Relaxed crystal structures

CsRh(SeO4)2 (P-3), relaxed in r2SCAN+rVV10:
{"group": "P-3", "cell": {"a": 4.92, "c": 9.001}, "sites": [["Cs", "1a", 0, 0, 0], ["Rh", "1b", 0, 0, 0.5], ["Se", "2d", "1/3", "2/3", 0.3095], ["O", "2d", "1/3", "2/3", 0.1295], ["O", "6g", 0.016, 0.3348, 0.3649]]}

CsAcSe2 (R-3m), relaxed in r2SCAN+rVV10:
{"group": "R-3m", "cell": {"a": 4.597, "c": 25.046}, "sites": [["Cs", "3a", 0, 0, 0], ["Ac", "3b", 0, 0, 0.5], ["Se", "6c", 0, 0, 0.233]]}

Cs2PbSe2 (Ibam), relaxed in r2SCAN+rVV10:
{"group": "Ibam", "cell": {"a": 7.931, "b": 14.574, "c": 7.338}, "sites": [["Pb", "4a", 0, 0, 0.25], ["Se", "8j", 0.2112, 0.1102, 0], ["Cs", "8j", 0.1589, 0.3537, 0]]}

Cs2HfSeS2 (Cmcm), relaxed in r2SCAN+rVV10:
{"group": "Cmcm", "cell": {"a": 12.587, "b": 9.426, "c": 6.8}, "sites": [["Cs", "8g", 0.1582, 0.6675, 0.25], ["Hf", "4c", 0, 0.0762, 0.25], ["Se", "4c", 0, 0.3392, 0.25], ["S", "8e", 0.1342, 0, 0]]}

CsLiThSe3 (Cmcm), relaxed in r2SCAN+rVV10:
{"group": "Cmcm", "cell": {"a": 4.339, "b": 15.328, "c": 11.232}, "sites": [["Cs", "4c", 0, 0.7395, 0.25], ["Th", "4a", 0, 0, 0], ["Li", "4c", 0, 0.4597, 0.25], ["Se", "8f", 0, 0.3787, 0.0524], ["Se", "4c", 0, 0.0495, 0.25]]}

Cs2HfOSe2 (Cmcm), relaxed in r2SCAN+rVV10:
{"group": "Cmcm", "cell": {"a": 14.058, "b": 7.387, "c": 7.474}, "sites": [["Cs", "8g", 0.156, 0.5843, 0.25], ["Hf", "4c", 0, 0.0926, 0.25], ["O", "4c", 0, 0.3389, 0.25], ["Se", "8e", 0.1289, 0, 0]]}

CsNaHfSe3 (Cmcm), relaxed in r2SCAN+rVV10:
{"group": "Cmcm", "cell": {"a": 7.581, "b": 13.817, "c": 7.282}, "sites": [["Cs", "4c", 0, 0.7405, 0.25], ["Na", "4c", 0, 0.4298, 0.25], ["Hf", "4c", 0, 0.0524, 0.25], ["Se", "4c", 0, 0.2288, 0.25], ["Se", "8e", 0.2333, 0, 0]]}
